Relaxed structures: Pbcn W2C(010) on Fm-3m Cu(110)

3 cells of W2C(010) on 8 of Cu(110), with [001] along [1-10]; the film is strained by +1.2% and −2.8% in the plane and +0.7% along its normal. The learned potential PET-MAD placed the film on the substrate, for up to three pairs of terminations. DFT then relaxed up to 6 Å on each side of the interface, with the rest of the substrate held and the rest of the film rigid, and the same atoms of each slab alone.

The interface (24 C, 80 Cu and 48 W atoms), relaxed in r2SCAN+rVV10:
152
Lattice="5.0479 0 0 0 14.2775 0 0 0 38.4" pbc="T T F"
Cu 1.266 1.783 7.324
Cu 3.789 1.783 7.324
Cu 1.266 5.352 7.324
Cu 3.789 5.352 7.324
Cu 1.266 8.921 7.324
Cu 3.789 8.921 7.324
Cu 1.266 12.491 7.324
Cu 3.789 12.491 7.324
Cu 0.004 3.568 8.46
Cu 2.528 3.568 8.46
Cu 0.004 7.137 8.46
Cu 2.528 7.137 8.46
Cu 0.004 10.706 8.46
Cu 2.528 10.706 8.46
Cu 0.004 14.276 8.46
Cu 2.528 14.276 8.46
Cu 1.267 1.785 9.757
Cu 3.791 1.785 9.757
Cu 1.267 5.354 9.757
Cu 3.791 5.354 9.757
Cu 1.267 8.924 9.757
Cu 3.791 8.924 9.757
Cu 1.267 12.493 9.757
Cu 3.791 12.493 9.757
Cu 0.001 0 10.992
Cu 2.525 0 10.992
Cu 0.001 3.569 10.992
Cu 2.525 3.569 10.992
Cu 0.001 7.139 10.992
Cu 2.525 7.139 10.992
Cu 0.001 10.708 10.992
Cu 2.525 10.708 10.992
Cu 1.262 1.785 12.23
Cu 3.786 1.785 12.23
Cu 1.262 5.354 12.23
Cu 3.786 5.354 12.23
Cu 1.262 8.924 12.23
Cu 3.786 8.924 12.23
Cu 1.262 12.493 12.23
Cu 3.786 12.493 12.23
Cu 2.522 0.001 13.515
Cu 5.046 0 13.486
Cu 2.526 3.554 13.505
Cu 5.046 3.552 13.479
Cu 2.523 7.138 13.494
Cu 5.047 7.138 13.468
Cu 2.519 10.723 13.505
Cu 5.047 10.726 13.478
Cu 1.264 5.332 14.733
Cu 3.781 5.333 14.741
Cu 1.261 8.943 14.74
Cu 3.779 8.945 14.732
Cu 1.266 1.771 14.767
Cu 3.774 1.77 14.779
Cu 1.268 12.509 14.777
Cu 3.775 12.508 14.766
Cu 5.044 7.138 15.906
Cu 5.039 10.726 15.949
Cu 5.043 0.001 15.973
Cu 2.509 3.541 16.047
Cu 0.001 3.552 15.952
Cu 2.519 7.139 15.976
Cu 2.531 10.735 16.044
Cu 2.519 0.002 16.101
Cu 1.257 1.769 17.335
Cu 3.782 1.814 17.341
Cu 3.758 5.315 17.253
Cu 1.279 5.36 17.257
Cu 3.756 8.916 17.258
Cu 1.274 8.963 17.253
Cu 1.258 12.465 17.335
Cu 3.777 12.509 17.33
Cu 5.04 7.138 18.26
Cu 0.031 3.647 18.373
Cu 2.514 7.139 18.418
Cu 5 10.64 18.367
Cu 5.043 14.271 18.391
Cu 2.441 3.594 18.615
Cu 2.588 10.682 18.607
Cu 2.523 0.002 18.707
W 0.8 1.36 20.349
C 2.49 2.42 20.257
C 2.511 7.121 20.336
C 2.537 11.823 20.262
W 4.225 12.882 20.343
W 0.833 6.043 20.362
W 4.191 8.196 20.37
W 4.192 3.422 20.581
W 0.835 10.819 20.58
C 5.036 14.259 21.74
W 3.333 1.155 21.802
W 1.69 13.085 21.805
W 1.674 3.54 21.932
C 0.014 4.786 21.861
W 3.38 5.978 21.927
W 1.646 8.264 21.929
C 5.012 9.457 21.862
W 3.352 10.703 21.935
W 0.831 1.203 23.328
W 4.194 13.039 23.329
W 4.199 3.533 23.409
C 2.521 4.756 23.412
W 0.842 5.979 23.378
W 4.183 8.262 23.379
C 2.504 9.486 23.413
W 0.826 10.71 23.41
C 2.512 14.26 23.365
W 3.353 1.146 24.896
C 5.043 2.338 24.932
W 1.666 3.565 24.914
W 3.369 5.894 24.938
C 5.036 7.12 24.95
W 1.654 8.348 24.938
W 3.358 10.676 24.915
C 5.029 11.904 24.932
W 1.671 13.097 24.896
W 0.827 1.133 26.444
C 2.512 2.362 26.407
W 4.198 3.591 26.442
W 0.827 5.892 26.444
C 2.512 7.121 26.407
W 4.198 8.35 26.442
W 0.827 10.651 26.444
C 2.512 11.88 26.407
W 4.198 13.11 26.442
W 3.346 1.201 27.959
W 1.675 3.52 27.956
C 5.035 4.742 27.98
W 3.346 5.961 27.959
W 1.675 8.279 27.956
C 5.035 9.502 27.98
W 3.346 10.72 27.959
W 1.675 13.038 27.956
C 5.035 14.261 27.98
W 0.834 1.203 29.485
W 4.192 3.52 29.485
C 2.51 4.739 29.491
W 0.834 5.962 29.485
W 4.192 8.279 29.485
C 2.51 9.498 29.491
W 0.834 10.722 29.485
W 4.192 13.038 29.485
C 2.51 14.257 29.491
W 3.375 1.341 30.849
W 1.65 3.382 30.85
W 3.375 6.1 30.849
W 1.65 8.141 30.85
W 3.375 10.859 30.849
W 1.65 12.901 30.85
C 5.034 2.364 31.148
C 5.034 7.123 31.148
C 5.034 11.882 31.148

The strained slab of Pbcn W2C(010) alone (24 C and 48 W atoms), relaxed in r2SCAN+rVV10:
72
Lattice="5.0479 0 0 0 14.2775 0 0 0 24" pbc="T T F"
C 2.509 2.361 6.489
C 2.508 7.121 6.489
C 2.508 11.88 6.489
W 0.821 1.387 6.792
W 4.196 3.335 6.792
W 0.821 6.146 6.792
W 4.196 8.094 6.792
W 0.821 10.905 6.792
W 4.196 12.853 6.792
C 5.032 4.741 8.124
C 5.032 9.5 8.124
C 5.032 14.259 8.124
W 3.364 1.223 8.233
W 1.653 3.499 8.232
W 3.364 5.982 8.232
W 1.653 8.258 8.233
W 3.364 10.741 8.232
W 1.653 13.018 8.232
W 0.827 1.2 9.69
W 4.189 3.522 9.69
C 2.508 4.741 9.706
W 0.828 5.959 9.69
W 4.189 8.282 9.69
C 2.508 9.5 9.706
W 0.827 10.718 9.689
W 4.189 13.041 9.69
C 2.508 14.259 9.706
W 3.356 1.142 11.241
W 1.66 3.581 11.24
W 3.357 5.901 11.241
W 1.66 8.34 11.24
W 3.356 10.66 11.241
W 1.66 13.099 11.24
C 5.032 2.361 11.259
C 5.032 7.12 11.259
C 5.032 11.879 11.259
C 2.509 2.361 12.73
C 2.509 7.121 12.73
C 2.509 11.88 12.73
W 0.823 1.132 12.767
W 4.194 3.591 12.765
W 0.823 5.891 12.767
W 4.194 8.35 12.765
W 0.823 10.65 12.767
W 4.194 13.109 12.765
W 3.342 1.201 14.282
W 1.672 3.519 14.279
C 5.031 4.742 14.303
W 3.342 5.96 14.282
W 1.672 8.278 14.279
C 5.031 9.501 14.303
W 3.342 10.719 14.282
W 1.672 13.038 14.279
C 5.031 14.26 14.303
W 0.83 1.203 15.808
W 4.188 3.519 15.808
C 2.507 4.738 15.815
W 0.83 5.962 15.808
W 4.188 8.279 15.808
C 2.507 9.497 15.815
W 0.83 10.721 15.808
W 4.188 13.038 15.808
C 2.507 14.256 15.815
W 3.371 1.34 17.173
W 1.647 3.382 17.173
W 3.371 6.099 17.173
W 1.647 8.141 17.173
W 3.371 10.859 17.173
W 1.647 12.9 17.173
C 5.03 2.363 17.471
C 5.03 7.123 17.471
C 5.03 11.882 17.471

The interface (24 C, 80 Cu and 48 W atoms), relaxed in r2SCAN+rVV10:
152
Lattice="5.0479 0 0 0 14.2775 0 0 0 38.4" pbc="T T F"
Cu 1.266 1.783 7.34
Cu 3.789 1.783 7.34
Cu 1.266 5.352 7.34
Cu 3.789 5.352 7.34
Cu 1.266 8.921 7.34
Cu 3.789 8.921 7.34
Cu 1.266 12.491 7.34
Cu 3.789 12.491 7.34
Cu 0.004 3.568 8.475
Cu 2.528 3.568 8.475
Cu 0.004 7.137 8.475
Cu 2.528 7.137 8.475
Cu 0.004 10.706 8.475
Cu 2.528 10.706 8.475
Cu 0.004 14.276 8.475
Cu 2.528 14.276 8.475
Cu 1.267 1.785 9.773
Cu 3.791 1.785 9.773
Cu 1.267 5.354 9.773
Cu 3.791 5.354 9.773
Cu 1.267 8.924 9.773
Cu 3.791 8.924 9.773
Cu 1.267 12.493 9.773
Cu 3.791 12.493 9.773
Cu 0.001 0 11.008
Cu 2.525 0 11.008
Cu 0.001 3.569 11.008
Cu 2.525 3.569 11.008
Cu 0.001 7.139 11.008
Cu 2.525 7.139 11.008
Cu 0.001 10.708 11.008
Cu 2.525 10.708 11.008
Cu 1.262 1.785 12.246
Cu 3.786 1.785 12.246
Cu 1.262 5.354 12.246
Cu 3.786 5.354 12.246
Cu 1.262 8.924 12.246
Cu 3.786 8.924 12.246
Cu 1.262 12.493 12.246
Cu 3.786 12.493 12.246
Cu 2.52 0.003 13.516
Cu 2.523 3.57 13.515
Cu 5.046 3.571 13.504
Cu 2.525 7.137 13.517
Cu 5.045 7.142 13.499
Cu 2.522 10.708 13.516
Cu 5.046 10.708 13.497
Cu 0 14.275 13.499
Cu 1.26 1.781 14.778
Cu 3.783 1.779 14.767
Cu 1.26 5.363 14.767
Cu 3.782 5.36 14.779
Cu 1.263 8.926 14.762
Cu 3.777 8.923 14.771
Cu 1.265 12.494 14.771
Cu 3.779 12.491 14.761
Cu 2.52 3.57 16.014
Cu 5.045 3.571 15.985
Cu 0.008 7.146 15.98
Cu 2.51 7.151 16.048
Cu 2.52 10.707 16.043
Cu 5.043 10.708 15.971
Cu 2.529 14.271 16.043
Cu 5.032 14.273 15.98
Cu 1.256 1.731 17.319
Cu 3.756 1.795 17.315
Cu 1.285 5.349 17.313
Cu 3.779 5.409 17.314
Cu 3.802 8.9 17.299
Cu 1.262 8.953 17.307
Cu 1.237 12.516 17.291
Cu 3.772 12.469 17.299
Cu 4.957 0.026 18.421
Cu 2.518 3.571 18.444
Cu 5.045 3.575 18.385
Cu 0.076 7.103 18.421
Cu 5.042 10.717 18.407
Cu 2.481 7.186 18.574
Cu 2.525 10.712 18.561
Cu 2.547 14.236 18.558
C 2.521 3.609 20.331
C 2.539 8.319 20.252
C 2.502 13.175 20.259
W 4.092 2.318 20.426
W 0.949 4.895 20.41
W 0.974 9.565 20.424
W 4.071 11.934 20.408
W 0.947 0.15 20.61
W 4.094 7.069 20.612
C 5.045 3.61 21.737
C 0.002 8.393 21.823
W 3.376 9.636 21.778
W 1.665 11.859 21.78
C 5.039 13.101 21.818
W 3.382 0.094 21.874
W 1.665 2.377 21.858
W 3.376 4.841 21.855
W 1.659 7.121 21.87
C 2.522 1.236 23.41
W 4.223 2.474 23.393
W 0.818 4.745 23.389
C 2.519 5.983 23.408
W 4.208 7.239 23.445
W 0.838 9.517 23.402
C 2.521 10.748 23.366
W 4.205 11.978 23.399
W 0.833 14.256 23.444
W 3.354 0.013 24.919
C 5.047 1.24 24.88
W 1.692 2.453 24.907
W 3.349 4.765 24.904
C 5.043 5.976 24.879
W 1.687 7.205 24.919
W 3.353 9.519 24.89
C 5.045 10.748 24.873
W 1.689 11.976 24.89
W 0.829 0.08 26.44
W 4.211 2.38 26.434
W 0.829 4.839 26.44
W 4.211 7.14 26.434
W 0.829 9.598 26.44
W 4.211 11.899 26.434
C 2.52 3.611 26.457
C 2.52 8.37 26.457
C 2.52 13.129 26.457
W 3.343 0.08 27.941
W 1.697 2.377 27.939
C 5.045 3.608 27.93
W 3.343 4.839 27.941
W 1.697 7.136 27.939
C 5.045 8.367 27.93
W 3.343 9.598 27.941
W 1.697 11.895 27.939
C 5.045 13.126 27.93
C 2.522 1.231 29.537
W 4.189 2.498 29.519
W 0.857 4.718 29.52
C 2.522 5.99 29.537
W 4.189 7.257 29.519
W 0.857 9.477 29.52
C 2.522 10.75 29.537
W 4.189 12.017 29.519
W 0.857 14.236 29.52
W 1.532 2.516 30.77
W 3.516 4.703 30.766
W 1.532 7.275 30.77
W 3.516 9.462 30.766
W 1.532 12.034 30.77
W 3.516 14.221 30.766
C 5.043 1.234 31.133
C 5.043 5.994 31.133
C 5.043 10.753 31.133

The strained slab of Pbcn W2C(010) alone (24 C and 48 W atoms), relaxed in r2SCAN+rVV10:
72
Lattice="5.0479 0 0 0 14.2775 0 0 0 24" pbc="T T F"
C 2.517 8.371 6.55
C 2.517 3.612 6.55
C 2.517 13.13 6.55
W 0.981 0.126 6.907
W 4.054 2.339 6.907
W 0.981 4.886 6.907
W 4.054 7.098 6.907
W 0.981 9.645 6.907
W 4.054 11.858 6.907
W 3.373 0.124 8.127
W 1.661 2.341 8.127
C 5.041 3.612 8.134
W 3.373 4.883 8.127
W 1.661 7.101 8.127
C 5.041 8.371 8.134
W 3.373 9.643 8.127
W 1.661 11.86 8.127
C 5.041 13.131 8.134
C 2.517 1.233 9.709
W 4.215 2.484 9.745
W 0.819 4.741 9.745
C 2.517 5.992 9.709
W 4.215 7.244 9.745
W 0.819 9.5 9.745
C 2.517 10.752 9.709
W 4.215 12.003 9.745
W 0.819 14.26 9.745
W 3.339 0.018 11.246
C 5.041 1.232 11.204
W 1.696 2.448 11.246
W 3.339 4.778 11.246
C 5.041 5.992 11.204
W 1.695 7.207 11.246
W 3.339 9.537 11.246
C 5.041 10.751 11.204
W 1.696 11.966 11.247
W 0.826 0.083 12.771
W 4.208 2.384 12.766
C 2.516 3.614 12.789
W 0.826 4.843 12.771
W 4.208 7.143 12.766
C 2.516 8.373 12.789
W 0.826 9.602 12.771
W 4.208 11.902 12.766
C 2.516 13.133 12.789
W 3.34 0.084 14.273
W 1.694 2.381 14.27
C 5.041 3.612 14.261
W 3.34 4.843 14.273
W 1.694 7.14 14.27
C 5.041 8.371 14.261
W 3.34 9.602 14.273
W 1.694 11.899 14.27
C 5.041 13.13 14.261
W 4.185 2.502 15.85
W 4.185 7.261 15.85
W 4.185 12.02 15.85
C 2.519 1.235 15.868
W 0.854 4.722 15.851
C 2.519 5.994 15.868
W 0.854 9.481 15.851
C 2.519 10.753 15.868
W 0.854 14.24 15.851
W 1.528 2.52 17.101
W 3.513 4.706 17.098
W 1.528 7.279 17.101
W 3.513 9.465 17.098
W 1.528 12.038 17.101
W 3.513 14.225 17.098
C 5.039 1.238 17.464
C 5.039 5.997 17.464
C 5.039 10.756 17.464
